Relaxed structures: P-6m2 NbN(10-10) on Fm-3m MgS(100)

8 cells of NbN(10-10) on 5 of MgS(100), with [1-21-3] along [01-3]; the film is strained by +0.8% and −1.8% in the plane and +0.3% along its normal. The learned potential PET-MAD placed the film on the substrate, for up to three pairs of terminations. DFT then relaxed up to 6 Å on each side of the interface, with the rest of the substrate held and the rest of the film rigid, and the same atoms of each slab alone.

The interface (35 Mg, 40 N, 40 Nb and 35 S atoms), relaxed in r2SCAN+rVV10:
150
Lattice="3.6629 7.3259 0 -7.3259 3.6629 0 0 0 43.2" pbc="T T F"
S -1.833 1.828 7.03
S -5.496 5.491 7.03
S -1.833 5.491 7.03
S 1.83 5.491 7.03
S -1.833 9.153 7.03
Mg -3.666 3.662 7.213
Mg -0.003 3.662 7.213
Mg -3.666 7.325 7.213
Mg -0.003 7.325 7.213
Mg 3.66 7.325 7.213
Mg -1.832 1.831 9.641
Mg -5.495 5.494 9.641
Mg -1.832 5.494 9.641
Mg 1.831 5.494 9.641
Mg -1.832 9.156 9.641
S -3.664 3.66 9.721
S -0.001 3.66 9.721
S -3.664 7.323 9.721
S -0.001 7.323 9.721
S -3.664 10.986 9.721
Mg 0 0 12.285
S -1.832 1.831 12.285
Mg -3.663 3.663 12.285
Mg 0 3.663 12.285
S -5.494 5.494 12.285
S -1.832 5.494 12.285
S 1.831 5.494 12.285
Mg -3.663 7.326 12.285
Mg 0 7.326 12.285
S -1.832 9.157 12.285
S 0 0 14.875
Mg -1.832 1.831 14.875
S -3.663 3.663 14.875
S 0 3.663 14.875
Mg -5.494 5.494 14.875
Mg -1.832 5.494 14.875
Mg 1.831 5.494 14.875
S -3.663 7.326 14.875
S 0 7.326 14.875
Mg -1.832 9.157 14.875
Mg 0 0 17.465
S -1.832 1.831 17.465
Mg -3.663 3.663 17.465
Mg 0 3.663 17.465
S -5.494 5.494 17.465
S -1.832 5.494 17.465
S 1.831 5.494 17.465
Mg -3.663 7.326 17.465
Mg 0 7.326 17.465
S -1.832 9.157 17.465
S -3.663 3.664 19.971
Mg -1.834 1.811 20.062
S 0.012 3.665 20.065
Mg -5.492 5.516 20.062
Mg -1.814 5.494 20.063
Mg 1.832 5.495 20.066
S -3.66 7.341 20.07
S -0.002 7.312 20.07
S 3.651 7.325 20.065
Mg -1.849 9.159 20.063
Mg -3.663 3.664 22.419
S -1.895 1.803 22.61
S -1.808 5.427 22.622
S -5.432 5.525 22.611
S -1.855 9.228 22.623
Mg -0.072 0.044 22.663
Mg 0.071 3.62 22.66
Mg -0.036 7.249 22.678
Mg -3.626 7.405 22.681
S 1.831 5.495 22.81
N 0.846 3.638 25.265
N -0.022 6.491 25.256
N 2.823 7.351 25.263
N -3.637 8.16 25.255
N -1.84 2.797 25.44
N -5.48 4.528 25.439
N -2.788 5.48 25.436
N -0.87 9.171 25.436
Nb 1.834 5.494 25.769
Nb -0.914 4.589 25.942
Nb -2.744 10.063 25.941
Nb 0.003 1.831 25.972
Nb -3.661 3.663 26.038
Nb -4.578 6.387 25.953
Nb -1.829 7.326 25.964
Nb 0.921 8.265 25.953
N -0.446 3.215 27.718
N -6.874 4.11 27.718
N -1.36 5.959 27.707
N 1.382 6.869 27.665
N -5.039 7.782 27.665
N -2.298 8.693 27.707
N -3.195 2.287 27.754
N -4.126 5.038 27.754
Nb 0.474 5.043 28.53
Nb -4.131 9.608 28.53
Nb -1.369 1.369 28.561
Nb -5.043 3.2 28.577
Nb -2.278 4.125 28.578
Nb -5.952 5.956 28.561
Nb -3.209 6.871 28.557
Nb -0.449 7.78 28.557
N -1.828 2.747 30.27
N 0.919 3.663 30.27
N -5.491 4.579 30.27
N -2.744 5.494 30.27
N 0.004 6.41 30.27
N 2.751 7.326 30.27
N -3.659 8.242 30.27
N -0.912 9.157 30.27
Nb 0 1.831 31.127
Nb -3.663 3.663 31.127
Nb -0.915 4.578 31.127
Nb 1.832 5.494 31.127
Nb -4.578 6.41 31.127
Nb -1.831 7.325 31.127
Nb 0.916 8.241 31.127
Nb -2.747 10.073 31.127
N -3.206 2.288 32.831
N -0.459 3.204 32.831
N -6.869 4.12 32.831
N -4.122 5.035 32.831
N -1.374 5.951 32.831
N 1.373 6.867 32.831
N -5.037 7.783 32.831
N -2.29 8.698 32.831
Nb -1.375 1.372 33.698
Nb -5.038 3.204 33.698
Nb -2.291 4.12 33.698
Nb 0.457 5.035 33.698
Nb -5.954 5.951 33.698
Nb -3.207 6.867 33.698
Nb -0.459 7.783 33.698
Nb -4.122 9.614 33.698
N -1.833 2.747 35.379
N 0.915 3.662 35.379
N -5.496 4.578 35.379
N -2.748 5.494 35.379
N -0.001 6.41 35.379
N 2.746 7.325 35.379
N -3.664 8.241 35.379
N -0.917 9.157 35.379
Nb 0 1.834 36.241
Nb -3.663 3.665 36.241
Nb -0.916 4.581 36.241
Nb 1.832 5.497 36.241
Nb -4.579 6.413 36.241
Nb -1.831 7.328 36.241
Nb 0.916 8.244 36.241
Nb -2.747 10.076 36.241

The strained slab of P-6m2 NbN(10-10) alone (40 N and 40 Nb atoms), relaxed in r2SCAN+rVV10:
80
Lattice="3.6629 7.3259 0 -7.3259 3.6629 0 0 0 24" pbc="T T F"
N -1.828 2.75 6.565
N 0.92 3.666 6.565
N -5.49 4.581 6.565
N -2.743 5.497 6.565
N 0.004 6.413 6.565
N 2.751 7.329 6.565
N -3.659 8.244 6.565
N -0.912 9.16 6.565
Nb 0.004 1.835 7.159
Nb -3.659 3.666 7.159
Nb -0.912 4.582 7.159
Nb 1.835 5.498 7.159
Nb -4.575 6.413 7.159
Nb -1.828 7.329 7.159
Nb 0.92 8.245 7.159
Nb -2.743 10.076 7.159
N -3.201 2.292 8.927
N -0.453 3.207 8.927
N -6.864 4.123 8.926
N -4.116 5.039 8.927
N -1.369 5.954 8.926
N 1.378 6.87 8.927
N -5.032 7.786 8.926
N -2.285 8.702 8.927
Nb -1.369 1.376 9.772
Nb -5.032 3.207 9.772
Nb -2.285 4.123 9.772
Nb 0.462 5.039 9.772
Nb -5.948 5.955 9.772
Nb -3.201 6.87 9.772
Nb -0.454 7.786 9.772
Nb -4.117 9.617 9.772
N -1.826 2.749 11.489
N 0.921 3.665 11.489
N -5.489 4.581 11.489
N -2.742 5.497 11.489
N 0.005 6.412 11.489
N 2.753 7.328 11.489
N -3.658 8.244 11.489
N -0.91 9.16 11.489
Nb 0.002 1.833 12.346
Nb -3.661 3.665 12.346
Nb -0.914 4.581 12.346
Nb 1.833 5.497 12.346
Nb -4.577 6.412 12.346
Nb -1.83 7.328 12.346
Nb 0.918 8.244 12.346
Nb -2.745 10.075 12.346
N -3.204 2.291 14.051
N -0.457 3.206 14.051
N -6.867 4.122 14.051
N -4.12 5.038 14.051
N -1.373 5.954 14.051
N 1.374 6.869 14.051
N -5.036 7.785 14.051
N -2.289 8.701 14.051
Nb -1.373 1.375 14.917
Nb -5.036 3.206 14.917
Nb -2.289 4.122 14.917
Nb 0.458 5.038 14.917
Nb -5.952 5.954 14.917
Nb -3.205 6.869 14.917
Nb -0.458 7.785 14.917
Nb -4.121 9.617 14.917
N -1.831 2.749 16.598
N 0.916 3.665 16.598
N -5.494 4.581 16.598
N -2.747 5.496 16.598
N 0 6.412 16.598
N 2.748 7.328 16.598
N -3.662 8.243 16.598
N -0.915 9.159 16.598
Nb 0.002 1.836 17.46
Nb -3.661 3.668 17.46
Nb -0.914 4.584 17.46
Nb 1.833 5.499 17.46
Nb -4.577 6.415 17.46
Nb -1.83 7.331 17.46
Nb 0.917 8.246 17.46
Nb -2.746 10.078 17.46
